Relaxed structures from a DFT study of S at the coincidence interface of Rh(111) with Ti(0001)

They can include metastable forms and reference structures, such as a clean host or a free molecule. Learned potentials proposed many of the starting structures, and made any amorphous part.

A periodic cell (Rh95STi52), relaxed in r2SCAN with the first 29 atoms held:
148
Lattice="10.749 0 0 -5.3745 9.3089 0 -5.3745 3.103 22.1486" pbc="T T T"
Ti -4.969 7.659 18.939
Ti -3.785 2.795 19.011
Ti -0.864 3.446 18.991
Ti 2.001 4.011 18.991
Ti 4.849 4.749 19.002
Ti -2.893 5.594 19.023
Ti 0.08 6.21 18.991
Ti 2.954 6.893 19.023
Ti -1.983 8.308 19.002
Ti 0.976 9.065 19.011
Ti -7.024 9.92 19.002
Ti -4.219 10.489 19.023
Ti -1.349 11.116 19.011
Rh 0.406 4.556 21.026
Rh -6.277 6.887 21.047
Rh -3.647 6.912 21.047
Rh -4.983 9.177 21.047
Rh -2.258 4.454 21.055
Rh -4.87 4.568 21.092
Rh 3.139 4.638 21.051
Rh -1.033 6.882 21.051
Rh 1.65 6.914 21.055
Rh -7.695 9.118 21.092
Rh -2.342 9.29 21.092
Rh -6.264 11.456 21.051
Rh -3.549 11.609 21.055
Rh 0.303 9.237 21.178
Rh -8.971 11.435 21.178
Rh -0.864 11.614 21.178
Rh 1.781 0.629 1.218
Rh 4.462 0.639 1.191
Rh 7.135 0.677 1.195
Rh 9.823 0.693 1.227
Rh 0.424 2.981 1.193
Rh 3.1 2.956 1.19
Rh 5.768 2.971 1.195
Rh 8.452 2.992 1.193
Rh -0.94 5.295 1.192
Rh 1.751 5.319 1.195
Rh 4.408 5.293 1.225
Rh 7.092 5.296 1.222
Rh -2.247 7.606 1.222
Rh 0.434 7.644 1.19
Rh 3.109 7.673 1.222
Rh 5.787 7.635 1.26
Rh -0.926 2.207 3.396
Rh 1.76 2.186 3.396
Rh 4.444 2.177 3.382
Rh 7.133 2.196 3.39
Rh -2.274 4.516 3.396
Rh 0.414 4.515 3.395
Rh 3.089 4.506 3.394
Rh 5.778 4.508 3.399
Rh -3.609 6.837 3.407
Rh -0.918 6.833 3.391
Rh 1.758 6.845 3.394
Rh 4.439 6.845 3.401
Rh -4.951 9.182 3.406
Rh -2.252 9.164 3.383
Rh 0.418 9.171 3.374
Rh 3.104 9.189 3.398
Rh 0.437 1.41 5.588
Rh 3.119 1.408 5.578
Rh 5.796 1.39 5.572
Rh 8.489 1.396 5.586
Rh -0.922 3.724 5.588
Rh 1.764 3.74 5.59
Rh 4.45 3.719 5.574
Rh 7.134 3.706 5.582
Rh -2.273 6.041 5.584
Rh 5.791 6.045 5.56
Rh 0.408 6.059 5.59
Rh 3.094 6.059 5.565
Rh -3.594 8.392 5.562
Rh -0.927 8.382 5.573
Rh 1.747 8.389 5.567
Rh 4.451 8.392 5.554
Rh -4.902 7.613 7.722
Rh 3.053 7.625 7.749
Rh -2.25 2.92 7.792
Rh 0.431 2.949 7.796
Rh 5.798 2.908 7.777
Rh 3.103 2.96 7.781
Rh -3.599 5.204 7.759
Rh -0.934 5.247 7.792
Rh 4.436 5.245 7.78
Rh 1.717 5.27 7.785
Rh -2.275 7.559 7.765
Rh 0.388 7.587 7.782
Rh -3.576 9.941 7.774
Rh -0.918 9.907 7.777
Rh 1.786 9.92 7.784
Rh -6.256 9.956 7.767
S 4.465 6.934 9.363
Rh 5.704 4.352 10.047
Rh 3.066 4.591 10.042
Rh -3.72 6.647 10.001
Rh -2.2 9.062 10.041
Rh -0.822 2.106 10.096
Rh 4.443 2.092 10.06
Rh 7.152 2.067 10.099
Rh 1.844 2.169 10.09
Rh -2.309 4.374 10.091
Rh 0.406 4.504 10.116
Rh -1.014 6.756 10.086
Rh 1.701 6.887 10.106
Rh -4.802 9.088 10.065
Rh 3.261 9.087 10.068
Rh 0.438 9.15 10.06
Ti 4.517 6.624 11.618
Ti -2.166 2.369 12.125
Ti 0.738 2.984 12.149
Ti 3.709 3.665 12.105
Ti -4.055 4.574 12.133
Ti -1.202 5.188 12.141
Ti -3.275 7.418 12.114
Ti -0.39 8.009 12.114
Ti -2.592 10.192 12.118
Ti 1.666 5.733 12.172
Ti 2.343 8.735 12.157
Ti -5.587 9.542 12.187
Ti 0.351 10.922 12.157
Ti 4.888 4.939 14.325
Ti 2.938 7.041 14.331
Ti -5.032 7.693 14.312
Ti -3.793 2.776 14.414
Ti -0.871 3.459 14.386
Ti 2.031 4.115 14.432
Ti -2.873 5.631 14.411
Ti 0.007 6.347 14.402
Ti -2.068 8.486 14.417
Ti 0.783 9.203 14.447
Ti -7.12 9.959 14.449
Ti -4.168 10.581 14.404
Ti -1.287 11.324 14.432
Ti 0.773 2.894 16.743
Ti 3.738 3.62 16.733
Ti -4.169 4.421 16.697
Ti -1.249 5.097 16.742
Ti 1.676 5.798 16.736
Ti -6.221 6.482 16.653
Ti -3.322 7.26 16.689
Ti -0.426 7.959 16.746
Ti 2.493 8.593 16.707
Ti -5.413 9.357 16.689
Ti -2.54 10.087 16.721
Ti -7.502 11.547 16.743
Ti 0.402 10.797 16.773

A slab (Rh96STi52, net moment 15.1 μB), relaxed in r2SCAN with the first 29 atoms held:
149
Lattice="10.749 0 0 -5.3745 9.3089 0 0 0 32.92" pbc="T T F"
Ti 9.1 0.612 13.345
Ti -0.865 3.447 13.334
Ti 2.001 4.011 13.334
Ti 4.849 4.749 13.345
Ti 0.08 6.211 13.334
Ti 5.78 7.66 13.281
Ti -1.983 8.309 13.345
Ti 1.156 1.181 13.366
Ti 4.026 1.808 13.354
Ti 6.964 2.796 13.354
Ti -2.893 5.595 13.366
Ti 2.954 6.894 13.366
Ti 0.976 9.066 13.354
Rh -0.889 2.148 15.394
Rh 1.826 2.3 15.398
Rh -2.259 4.455 15.398
Rh 0.405 4.557 15.369
Rh 3.139 4.639 15.394
Rh 5.879 4.569 15.435
Rh -3.647 6.913 15.39
Rh -1.033 6.882 15.394
Rh 1.649 6.914 15.398
Rh 4.472 6.888 15.39
Rh 3.054 9.119 15.435
Rh -4.983 9.178 15.39
Rh -2.342 9.291 15.435
Rh 7.153 2.127 15.521
Rh 4.511 2.305 15.521
Rh 0.302 9.237 15.521
S -0.434 1.705 4.812
Ti 5.36 9.302 6.438
Ti 2.925 0.721 6.546
Ti 5.781 1.458 6.545
Ti 8.636 2.192 6.46
Ti 0.834 2.907 6.46
Ti 3.707 3.587 6.54
Ti 6.601 4.313 6.514
Ti 1.65 5.739 6.541
Ti 4.545 6.458 6.521
Ti -3.317 7.189 6.519
Ti -0.408 7.905 6.53
Ti 2.438 8.591 6.543
Ti -1.253 5.082 6.568
Ti 9.095 0.518 8.657
Ti 1.22 1.207 8.654
Ti 4.129 1.923 8.715
Ti 7.019 2.658 8.704
Ti -0.835 3.347 8.675
Ti 2.051 4.064 8.702
Ti 4.948 4.79 8.683
Ti -2.94 5.508 8.688
Ti 0.012 6.25 8.71
Ti 2.9 6.941 8.689
Ti 5.776 7.677 8.676
Ti -2.067 8.346 8.693
Ti 0.815 9.105 8.713
Ti 10.713 0.037 11.037
Ti 2.83 0.718 11.062
Ti 5.781 1.456 11.119
Ti 8.643 2.175 11.075
Ti 0.797 2.862 11.079
Ti 3.72 3.571 11.091
Ti 6.615 4.365 11.068
Ti -1.256 5.06 11.088
Ti 1.676 5.74 11.096
Ti 4.547 6.438 11.054
Ti -3.295 7.198 11.056
Ti -0.398 7.926 11.094
Ti 2.516 8.582 11.062
Rh 8.499 1.429 17.714
Rh 0.43 1.467 17.683
Rh 3.104 1.491 17.711
Rh 5.782 1.454 17.749
Rh -0.917 3.767 17.689
Rh 1.753 3.805 17.689
Rh 4.444 3.82 17.715
Rh 7.153 3.754 17.712
Rh -2.28 6.082 17.683
Rh 0.385 6.098 17.689
Rh 3.072 6.122 17.683
Rh 5.794 6.108 17.683
Rh -3.629 8.447 17.683
Rh -0.973 8.421 17.714
Rh 1.714 8.425 17.711
Rh 4.431 8.426 17.683
Rh 1.757 0.681 19.881
Rh 4.431 0.68 19.898
Rh 7.127 0.671 19.898
Rh 9.826 0.669 19.88
Rh 0.417 3.003 19.879
Rh 3.101 3.022 19.887
Rh 5.787 3.009 19.898
Rh 8.48 2.991 19.887
Rh -0.943 5.325 19.879
Rh 1.747 5.341 19.879
Rh 4.439 5.349 19.88
Rh 7.125 5.326 19.881
Rh -2.295 7.653 19.88
Rh 0.39 7.657 19.887
Rh 3.089 7.663 19.881
Rh 5.782 7.66 19.878
Rh -0.931 2.23 22.082
Rh 1.752 2.23 22.082
Rh 4.438 2.232 22.088
Rh 7.129 2.229 22.088
Rh -2.279 4.556 22.082
Rh 0.408 4.557 22.078
Rh 3.093 4.56 22.082
Rh 5.782 4.562 22.086
Rh -3.624 6.884 22.084
Rh -0.937 6.88 22.082
Rh 1.751 6.884 22.082
Rh 4.439 6.885 22.084
Rh -4.966 9.21 22.085
Rh -2.283 9.208 22.086
Rh 0.406 9.209 22.088
Rh 3.1 9.209 22.086
Rh 0.408 1.453 24.265
Rh 3.093 1.454 24.265
Rh 5.781 1.454 24.264
Rh 8.47 1.453 24.263
Rh -0.938 3.78 24.263
Rh 1.75 3.782 24.263
Rh 4.437 3.783 24.264
Rh 7.124 3.782 24.265
Rh -2.283 6.108 24.265
Rh 0.405 6.109 24.263
Rh 3.093 6.11 24.265
Rh 5.78 6.11 24.268
Rh -3.625 8.435 24.268
Rh -0.939 8.434 24.264
Rh 1.75 8.435 24.265
Rh 4.438 8.435 24.268
Rh 1.756 0.677 26.421
Rh 4.442 0.677 26.418
Rh 7.128 0.679 26.418
Rh 9.817 0.68 26.42
Rh 0.412 3.006 26.418
Rh 3.098 3.005 26.418
Rh 5.784 3.005 26.418
Rh 8.472 3.005 26.418
Rh -0.933 5.331 26.417
Rh 1.753 5.333 26.418
Rh 4.439 5.333 26.42
Rh 7.127 5.331 26.421
Rh -2.276 7.657 26.42
Rh 0.41 7.659 26.418
Rh 3.097 7.662 26.421
Rh 5.785 7.66 26.423

A slab (Rh96STi52, net moment 15 μB), relaxed in r2SCAN with the first 29 atoms held:
149
Lattice="10.749 0 0 -5.3745 9.3089 0 0 0 32.92" pbc="T T F"
Ti 9.1 0.612 13.345
Ti -0.865 3.447 13.334
Ti 2.001 4.011 13.334
Ti 4.849 4.749 13.345
Ti 0.08 6.211 13.334
Ti 5.78 7.66 13.281
Ti -1.983 8.309 13.345
Ti 1.156 1.181 13.366
Ti 4.026 1.808 13.354
Ti 6.964 2.796 13.354
Ti -2.893 5.595 13.366
Ti 2.954 6.894 13.366
Ti 0.976 9.066 13.354
Rh -0.889 2.148 15.394
Rh 1.826 2.3 15.398
Rh -2.259 4.455 15.398
Rh 0.405 4.557 15.369
Rh 3.139 4.639 15.394
Rh 5.879 4.569 15.435
Rh -3.647 6.913 15.39
Rh -1.033 6.882 15.394
Rh 1.649 6.914 15.398
Rh 4.472 6.888 15.39
Rh 3.054 9.119 15.435
Rh -4.983 9.178 15.39
Rh -2.342 9.291 15.435
Rh 7.153 2.127 15.521
Rh 4.511 2.305 15.521
Rh 0.302 9.237 15.521
S 4.809 2.588 4.896
Ti 3.042 0.887 6.311
Ti 6.482 4.179 6.366
Ti 0.05 0.026 6.508
Ti 8.685 2.165 6.538
Ti -1.296 5.005 6.521
Ti 4.56 6.464 6.543
Ti -3.354 7.208 6.531
Ti -0.377 7.864 6.549
Ti 2.543 8.575 6.539
Ti 5.841 1.323 6.597
Ti 0.77 2.942 6.567
Ti 3.592 3.645 6.615
Ti 1.6 5.768 6.568
Ti 1.337 1.208 8.61
Ti -2.973 5.472 8.615
Ti -2.069 8.447 8.61
Ti 9.108 0.525 8.678
Ti 4.135 1.889 8.728
Ti 7.022 2.679 8.7
Ti -0.856 3.344 8.728
Ti 4.999 4.789 8.69
Ti -0.08 6.211 8.711
Ti 2.898 6.902 8.7
Ti 5.744 7.689 8.71
Ti 2.002 4.106 8.778
Ti 0.887 9.017 8.756
Ti 2.823 0.709 11.033
Ti 6.624 4.373 11.045
Ti -3.269 7.19 11.036
Ti -0.027 0.06 11.051
Ti 5.792 1.458 11.113
Ti 8.627 2.162 11.099
Ti 0.797 2.846 11.096
Ti 3.731 3.579 11.083
Ti -1.269 5.053 11.093
Ti 1.654 5.762 11.1
Ti 4.538 6.423 11.061
Ti -0.416 7.93 11.089
Ti 2.546 8.571 11.071
Rh 8.499 1.429 17.714
Rh 0.43 1.467 17.682
Rh 3.104 1.492 17.711
Rh 5.782 1.454 17.749
Rh -0.917 3.766 17.689
Rh 1.753 3.805 17.689
Rh 4.444 3.82 17.715
Rh 7.153 3.753 17.711
Rh -2.28 6.082 17.683
Rh 0.385 6.098 17.689
Rh 3.071 6.122 17.682
Rh 5.794 6.108 17.683
Rh -3.629 8.447 17.683
Rh -0.973 8.421 17.715
Rh 1.714 8.425 17.711
Rh 4.431 8.426 17.683
Rh 1.757 0.681 19.881
Rh 4.431 0.679 19.898
Rh 7.127 0.671 19.898
Rh 9.826 0.669 19.88
Rh 0.417 3.003 19.879
Rh 3.101 3.021 19.887
Rh 5.787 3.009 19.898
Rh 8.48 2.991 19.887
Rh -0.943 5.325 19.879
Rh 1.747 5.341 19.879
Rh 4.439 5.348 19.88
Rh 7.125 5.326 19.881
Rh -2.295 7.653 19.88
Rh 0.39 7.657 19.887
Rh 3.089 7.663 19.881
Rh 5.782 7.66 19.878
Rh -0.931 2.23 22.082
Rh 1.752 2.23 22.082
Rh 4.438 2.232 22.088
Rh 7.129 2.229 22.088
Rh -2.279 4.556 22.082
Rh 0.408 4.557 22.078
Rh 3.093 4.56 22.082
Rh 5.782 4.562 22.086
Rh -3.624 6.884 22.084
Rh -0.937 6.88 22.082
Rh 1.751 6.883 22.082
Rh 4.439 6.885 22.084
Rh -4.966 9.21 22.084
Rh -2.283 9.208 22.086
Rh 0.407 9.208 22.088
Rh 3.1 9.209 22.086
Rh 0.408 1.453 24.265
Rh 3.093 1.453 24.265
Rh 5.781 1.454 24.264
Rh 8.47 1.453 24.263
Rh -0.937 3.78 24.263
Rh 1.75 3.782 24.263
Rh 4.437 3.783 24.264
Rh 7.124 3.782 24.265
Rh -2.283 6.107 24.265
Rh 0.405 6.108 24.263
Rh 3.094 6.11 24.265
Rh 5.78 6.11 24.268
Rh -3.625 8.434 24.268
Rh -0.939 8.434 24.264
Rh 1.751 8.435 24.264
Rh 4.438 8.435 24.268
Rh 1.756 0.677 26.421
Rh 4.442 0.677 26.418
Rh 7.128 0.679 26.418
Rh 9.817 0.68 26.42
Rh 0.412 3.006 26.418
Rh 3.098 3.005 26.418
Rh 5.784 3.005 26.418
Rh 8.472 3.005 26.418
Rh -0.933 5.33 26.417
Rh 1.753 5.333 26.418
Rh 4.439 5.333 26.42
Rh 7.127 5.331 26.421
Rh -2.276 7.657 26.42
Rh 0.41 7.659 26.418
Rh 3.097 7.662 26.421
Rh 5.785 7.66 26.422

A slab (Rh96STi52, net moment 13.9 μB), relaxed in r2SCAN with the first 29 atoms held:
149
Lattice="10.749 0 0 -5.3745 9.3089 0 0 0 32.92" pbc="T T F"
Ti 9.1 0.612 13.345
Ti -0.865 3.447 13.334
Ti 2.001 4.011 13.334
Ti 4.849 4.749 13.345
Ti 0.08 6.211 13.334
Ti 5.78 7.66 13.281
Ti -1.983 8.309 13.345
Ti 1.156 1.181 13.366
Ti 4.026 1.808 13.354
Ti 6.964 2.796 13.354
Ti -2.893 5.595 13.366
Ti 2.954 6.894 13.366
Ti 0.976 9.066 13.354
Rh -0.889 2.148 15.394
Rh 1.826 2.3 15.398
Rh -2.259 4.455 15.398
Rh 0.405 4.557 15.369
Rh 3.139 4.639 15.394
Rh 5.879 4.569 15.435
Rh -3.647 6.913 15.39
Rh -1.033 6.882 15.394
Rh 1.649 6.914 15.398
Rh 4.472 6.888 15.39
Rh 3.054 9.119 15.435
Rh -4.983 9.178 15.39
Rh -2.342 9.291 15.435
Rh 7.153 2.127 15.521
Rh 4.511 2.305 15.521
Rh 0.302 9.237 15.521
Ti -0.008 0.021 6.502
Ti 2.898 0.731 6.497
Ti 5.788 1.452 6.527
Ti 8.668 2.178 6.522
Ti 0.821 2.885 6.524
Ti 3.718 3.582 6.523
Ti 6.612 4.314 6.497
Ti -1.236 5.037 6.524
Ti 1.657 5.741 6.523
Ti 4.551 6.454 6.502
Ti -3.3 7.188 6.502
Ti -0.396 7.902 6.523
Ti 2.482 8.617 6.497
Ti 9.093 0.503 8.675
Ti 1.251 1.199 8.671
Ti 4.126 1.905 8.695
Ti 7.01 2.663 8.695
Ti -0.834 3.359 8.693
Ti 2.071 4.074 8.693
Ti 4.956 4.788 8.675
Ti -2.912 5.506 8.67
Ti 0.001 6.23 8.693
Ti 2.898 6.957 8.67
Ti 5.787 7.657 8.665
Ti -2.063 8.371 8.675
Ti 0.85 9.096 8.694
Ti -3.289 7.198 11.05
Ti 10.718 0.034 11.05
Ti 2.837 0.717 11.065
Ti 5.782 1.453 11.114
Ti 8.641 2.176 11.088
Ti 0.801 2.864 11.089
Ti 3.727 3.566 11.088
Ti 6.62 4.372 11.064
Ti -1.254 5.062 11.09
Ti 1.678 5.742 11.091
Ti 4.545 6.436 11.05
Ti -0.394 7.925 11.088
Ti 2.517 8.579 11.064
Rh 8.499 1.43 17.717
Rh 0.43 1.467 17.683
Rh 3.103 1.491 17.711
Rh -0.918 3.766 17.688
Rh 1.753 3.806 17.686
Rh 4.445 3.82 17.714
Rh 7.153 3.754 17.715
Rh -2.28 6.083 17.683
Rh 0.384 6.098 17.687
Rh 3.07 6.122 17.681
Rh 5.794 6.109 17.683
Rh -3.629 8.447 17.683
Rh -0.974 8.421 17.714
Rh 1.713 8.426 17.71
Rh 4.431 8.426 17.683
Rh 5.781 1.454 17.752
Rh 1.757 0.68 19.883
Rh 4.428 0.678 19.897
Rh 7.126 0.668 19.899
Rh 9.83 0.668 19.878
Rh 0.419 3.003 19.878
Rh 3.098 3.022 19.886
Rh 5.783 3.011 19.9
Rh 8.482 2.993 19.889
Rh -0.942 5.328 19.878
Rh 1.747 5.342 19.877
Rh 7.124 5.331 19.88
Rh 4.438 5.351 19.879
Rh -2.296 7.654 19.882
Rh 0.388 7.655 19.886
Rh 3.091 7.662 19.88
Rh 5.783 7.661 19.879
Rh -0.936 2.233 22.075
Rh 1.751 2.23 22.086
Rh 4.441 2.235 22.08
Rh 7.129 2.23 22.092
Rh -2.279 4.551 22.075
Rh 0.406 4.556 22.075
Rh 3.094 4.56 22.08
Rh 5.782 4.559 22.078
Rh -3.624 6.88 22.086
Rh -0.938 6.881 22.085
Rh 1.751 6.886 22.08
Rh 4.44 6.886 22.087
Rh -4.971 9.214 22.087
Rh -2.28 9.211 22.087
Rh 0.411 9.211 22.081
Rh 3.096 9.211 22.078
Rh 0.413 1.444 24.272
Rh 3.088 1.445 24.271
Rh 8.476 1.449 24.256
Rh 5.774 1.451 24.257
Rh -0.936 3.782 24.261
Rh 1.75 3.78 24.257
Rh 4.435 3.784 24.262
Rh 7.123 3.791 24.258
Rh -2.288 6.118 24.272
Rh 0.402 6.111 24.257
Rh 3.096 6.112 24.259
Rh 5.785 6.119 24.275
Rh -3.624 8.435 24.254
Rh -0.949 8.436 24.27
Rh 1.751 8.434 24.263
Rh 4.45 8.435 24.276
Rh 4.474 0.696 26.409
Rh 7.129 0.68 26.41
Rh 9.785 0.7 26.41
Rh 0.409 3.016 26.416
Rh 3.101 3.016 26.417
Rh 5.784 3.006 26.41
Rh 8.471 3.006 26.41
Rh -0.926 5.324 26.416
Rh 1.753 5.334 26.409
Rh 4.433 5.327 26.419
Rh 7.127 5.295 26.411
Rh 0.42 7.657 26.417
Rh 3.089 7.662 26.42
Rh 1.755 0.735 26.508
Rh -2.227 7.63 26.505
Rh 5.738 7.634 26.51
S -3.615 8.437 28.068

A slab (Rh95STi52, net moment 12.5 μB), relaxed in r2SCAN with the first 29 atoms held:
148
Lattice="10.749 0 0 -5.3745 9.3089 0 0 0 32.92" pbc="T T F"
Ti 9.1 0.612 13.345
Ti -0.865 3.447 13.334
Ti 2.001 4.011 13.334
Ti 4.849 4.749 13.345
Ti 0.08 6.211 13.334
Ti 5.78 7.66 13.281
Ti -1.983 8.309 13.345
Ti 1.156 1.181 13.366
Ti 4.026 1.808 13.354
Ti 6.964 2.796 13.354
Ti -2.893 5.595 13.366
Ti 2.954 6.894 13.366
Ti 0.976 9.066 13.354
Rh -0.889 2.148 15.394
Rh 1.826 2.3 15.398
Rh -2.259 4.455 15.398
Rh 0.405 4.557 15.369
Rh 3.139 4.639 15.394
Rh 5.879 4.569 15.435
Rh -3.647 6.913 15.39
Rh -1.033 6.882 15.394
Rh 1.649 6.914 15.398
Rh 4.472 6.888 15.39
Rh 3.054 9.119 15.435
Rh -4.983 9.178 15.39
Rh -2.342 9.291 15.435
Rh 7.153 2.127 15.521
Rh 4.511 2.305 15.521
Rh 0.302 9.237 15.521
S 4.132 8.13 4.797
Ti 0.009 0.044 6.437
Ti 4.548 6.432 6.44
Ti 2.447 8.624 6.435
Ti 2.888 0.738 6.519
Ti 5.78 1.452 6.542
Ti 0.814 2.886 6.541
Ti 3.712 3.587 6.543
Ti 6.598 4.314 6.517
Ti -1.243 5.041 6.531
Ti -3.272 7.173 6.544
Ti -0.406 7.909 6.542
Ti 8.653 2.222 6.571
Ti 1.617 5.717 6.569
Ti 5.762 7.665 8.648
Ti 9.092 0.487 8.657
Ti 1.228 1.196 8.68
Ti 4.123 1.907 8.704
Ti 6.981 2.664 8.716
Ti -0.822 3.379 8.711
Ti 2.07 4.059 8.714
Ti 4.944 4.809 8.685
Ti -2.915 5.484 8.687
Ti -0.03 6.242 8.711
Ti 2.9 6.971 8.655
Ti -2.063 8.388 8.694
Ti 0.855 9.096 8.703
Ti 10.715 0.033 11.037
Ti 4.54 6.44 11.038
Ti -3.294 7.198 11.048
Ti 2.831 0.724 11.067
Ti 5.778 1.447 11.119
Ti 8.64 2.174 11.085
Ti 0.799 2.862 11.097
Ti 3.731 3.569 11.091
Ti 6.614 4.374 11.07
Ti -1.257 5.064 11.097
Ti 1.677 5.746 11.088
Ti -0.396 7.928 11.093
Ti 2.516 8.58 11.05
Rh 8.499 1.429 17.715
Rh 0.429 1.467 17.683
Rh 3.104 1.491 17.709
Rh 5.781 1.453 17.747
Rh -0.918 3.766 17.706
Rh 1.753 3.805 17.689
Rh 4.444 3.82 17.712
Rh 7.153 3.753 17.712
Rh -2.281 6.082 17.684
Rh 0.384 6.098 17.689
Rh 3.072 6.122 17.681
Rh 5.793 6.108 17.682
Rh -3.63 8.447 17.68
Rh -0.973 8.422 17.713
Rh 1.713 8.424 17.708
Rh 4.431 8.425 17.681
Rh 1.76 0.68 19.879
Rh 4.432 0.679 19.902
Rh 7.125 0.669 19.895
Rh 9.826 0.669 19.878
Rh 0.42 3.001 19.888
Rh 3.103 3.02 19.885
Rh 5.784 3.008 19.896
Rh 8.476 2.989 19.897
Rh -0.942 5.329 19.888
Rh 1.747 5.341 19.877
Rh 4.439 5.348 19.877
Rh 7.125 5.326 19.88
Rh -2.295 7.655 19.878
Rh 0.39 7.66 19.885
Rh 3.088 7.664 19.878
Rh 5.782 7.66 19.875
Rh -0.932 2.226 22.091
Rh 1.751 2.231 22.074
Rh 4.437 2.226 22.091
Rh 7.129 2.23 22.081
Rh -2.282 4.558 22.09
Rh 0.41 4.558 22.087
Rh 3.093 4.557 22.078
Rh 5.781 4.56 22.082
Rh -3.622 6.886 22.08
Rh -0.938 6.879 22.073
Rh 1.749 6.885 22.078
Rh 4.44 6.885 22.081
Rh -4.963 9.211 22.081
Rh -2.279 9.211 22.089
Rh 0.401 9.21 22.091
Rh 3.098 9.209 22.082
Rh 3.122 1.437 24.306
Rh 5.754 1.438 24.305
Rh 0.416 1.455 24.255
Rh 8.46 1.455 24.253
Rh -0.938 3.78 24.259
Rh 1.753 3.773 24.252
Rh 4.437 3.768 24.26
Rh 7.121 3.774 24.254
Rh -2.277 6.114 24.254
Rh 0.399 6.116 24.252
Rh 3.093 6.111 24.256
Rh 5.781 6.11 24.259
Rh -3.612 8.442 24.265
Rh 1.739 8.443 24.262
Rh 4.439 8.436 24.259
Rh -0.939 8.466 24.304
Rh 1.722 0.678 26.396
Rh 7.16 0.677 26.393
Rh 9.816 0.68 26.413
Rh 0.414 3.004 26.409
Rh 3.081 3.035 26.393
Rh 5.798 3.034 26.393
Rh 8.467 3.002 26.41
Rh -0.934 5.334 26.409
Rh 1.751 5.333 26.41
Rh 4.437 5.333 26.415
Rh 7.126 5.331 26.413
Rh -2.295 7.629 26.395
Rh 0.425 7.631 26.393
Rh 3.095 7.661 26.416
Rh 5.785 7.661 26.417

A slab (Rh96STi52, net moment 14 μB), relaxed in r2SCAN with the first 29 atoms held:
149
Lattice="10.749 0 0 -5.3745 9.3089 0 0 0 32.92" pbc="T T F"
Ti 9.1 0.612 13.345
Ti -0.865 3.447 13.334
Ti 2.001 4.011 13.334
Ti 4.849 4.749 13.345
Ti 0.08 6.211 13.334
Ti 5.78 7.66 13.281
Ti -1.983 8.309 13.345
Ti 1.156 1.181 13.366
Ti 4.026 1.808 13.354
Ti 6.964 2.796 13.354
Ti -2.893 5.595 13.366
Ti 2.954 6.894 13.366
Ti 0.976 9.066 13.354
Rh -0.889 2.148 15.394
Rh 1.826 2.3 15.398
Rh -2.259 4.455 15.398
Rh 0.405 4.557 15.369
Rh 3.139 4.639 15.394
Rh 5.879 4.569 15.435
Rh -3.647 6.913 15.39
Rh -1.033 6.882 15.394
Rh 1.649 6.914 15.398
Rh 4.472 6.888 15.39
Rh 3.054 9.119 15.435
Rh -4.983 9.178 15.39
Rh -2.342 9.291 15.435
Rh 7.153 2.127 15.521
Rh 4.511 2.305 15.521
Rh 0.302 9.237 15.521
Ti 10.716 0.023 6.502
Ti 2.874 0.734 6.498
Ti 5.764 1.453 6.527
Ti 8.645 2.179 6.523
Ti 0.796 2.886 6.524
Ti 3.695 3.584 6.523
Ti 6.587 4.316 6.497
Ti -1.26 5.038 6.524
Ti 1.633 5.742 6.524
Ti 4.527 6.456 6.503
Ti -3.324 7.189 6.502
Ti -0.421 7.903 6.524
Ti 2.458 8.618 6.497
Ti 9.073 0.504 8.675
Ti 1.231 1.2 8.67
Ti 4.107 1.906 8.695
Ti 6.99 2.663 8.695
Ti -0.854 3.36 8.693
Ti 2.05 4.075 8.693
Ti 4.936 4.789 8.675
Ti -2.932 5.508 8.67
Ti -0.021 6.231 8.693
Ti 2.878 6.958 8.67
Ti 5.766 7.658 8.665
Ti -2.083 8.373 8.675
Ti 0.83 9.097 8.694
Ti 10.709 0.034 11.05
Ti 2.828 0.718 11.065
Ti 5.774 1.453 11.115
Ti 8.632 2.176 11.088
Ti 0.792 2.864 11.091
Ti 3.718 3.567 11.088
Ti 6.61 4.371 11.064
Ti -1.262 5.062 11.091
Ti 1.67 5.742 11.09
Ti 4.535 6.437 11.05
Ti -3.297 7.198 11.051
Ti -0.403 7.925 11.087
Ti 2.509 8.578 11.064
Rh 8.5 1.429 17.715
Rh 0.43 1.466 17.681
Rh 3.105 1.492 17.713
Rh 5.783 1.454 17.748
Rh -0.916 3.766 17.687
Rh 1.756 3.804 17.692
Rh 4.442 3.818 17.716
Rh 7.153 3.754 17.71
Rh -2.28 6.082 17.681
Rh 0.385 6.098 17.687
Rh 3.072 6.122 17.681
Rh 5.795 6.107 17.682
Rh -3.628 8.447 17.681
Rh -0.973 8.421 17.713
Rh 1.715 8.425 17.713
Rh 4.431 8.426 17.684
Rh 1.753 0.674 19.878
Rh 4.436 0.673 19.896
Rh 7.131 0.67 19.902
Rh 9.824 0.667 19.885
Rh 0.411 3.003 19.876
Rh 3.102 3.021 19.889
Rh 5.794 3.008 19.896
Rh 8.481 2.991 19.887
Rh -0.943 5.325 19.876
Rh 1.745 5.347 19.877
Rh 7.126 5.326 19.879
Rh 4.442 5.354 19.878
Rh -2.294 7.651 19.878
Rh 0.391 7.657 19.887
Rh 3.089 7.666 19.886
Rh 5.782 7.66 19.876
Rh -0.927 2.231 22.086
Rh 1.761 2.235 22.059
Rh 4.429 2.238 22.066
Rh 7.126 2.23 22.093
Rh -2.278 4.555 22.08
Rh 0.409 4.556 22.075
Rh 3.093 4.551 22.06
Rh 5.782 4.561 22.084
Rh -3.624 6.885 22.082
Rh -0.935 6.881 22.079
Rh 1.753 6.88 22.087
Rh 4.44 6.882 22.089
Rh -4.962 9.213 22.089
Rh -2.282 9.209 22.083
Rh 0.404 9.211 22.093
Rh 3.1 9.209 22.096
Rh 8.471 1.448 24.27
Rh 0.406 1.45 24.264
Rh 3.094 1.455 24.257
Rh 5.785 1.452 24.263
Rh -0.937 3.775 24.262
Rh 1.753 3.779 24.256
Rh 4.436 3.782 24.256
Rh 7.125 3.777 24.262
Rh -2.282 6.108 24.256
Rh 0.41 6.11 24.261
Rh 3.094 6.113 24.264
Rh 5.777 6.113 24.266
Rh -3.629 8.437 24.267
Rh -0.933 8.436 24.262
Rh 1.757 8.438 24.272
Rh 4.434 8.44 24.274
Rh 1.758 0.679 26.413
Rh 4.443 0.681 26.409
Rh 0.416 3.004 26.409
Rh 3.099 3.006 26.409
Rh 5.782 3.003 26.41
Rh 8.473 3.052 26.419
Rh -0.928 5.329 26.41
Rh 1.756 5.331 26.408
Rh 4.438 5.332 26.412
Rh 7.125 5.33 26.413
Rh 0.371 7.636 26.419
Rh 5.827 7.636 26.423
Rh -2.275 7.661 26.413
Rh 7.096 0.699 26.509
Rh 9.853 0.7 26.509
Rh 3.099 7.62 26.512
S 3.1 9.214 28.093
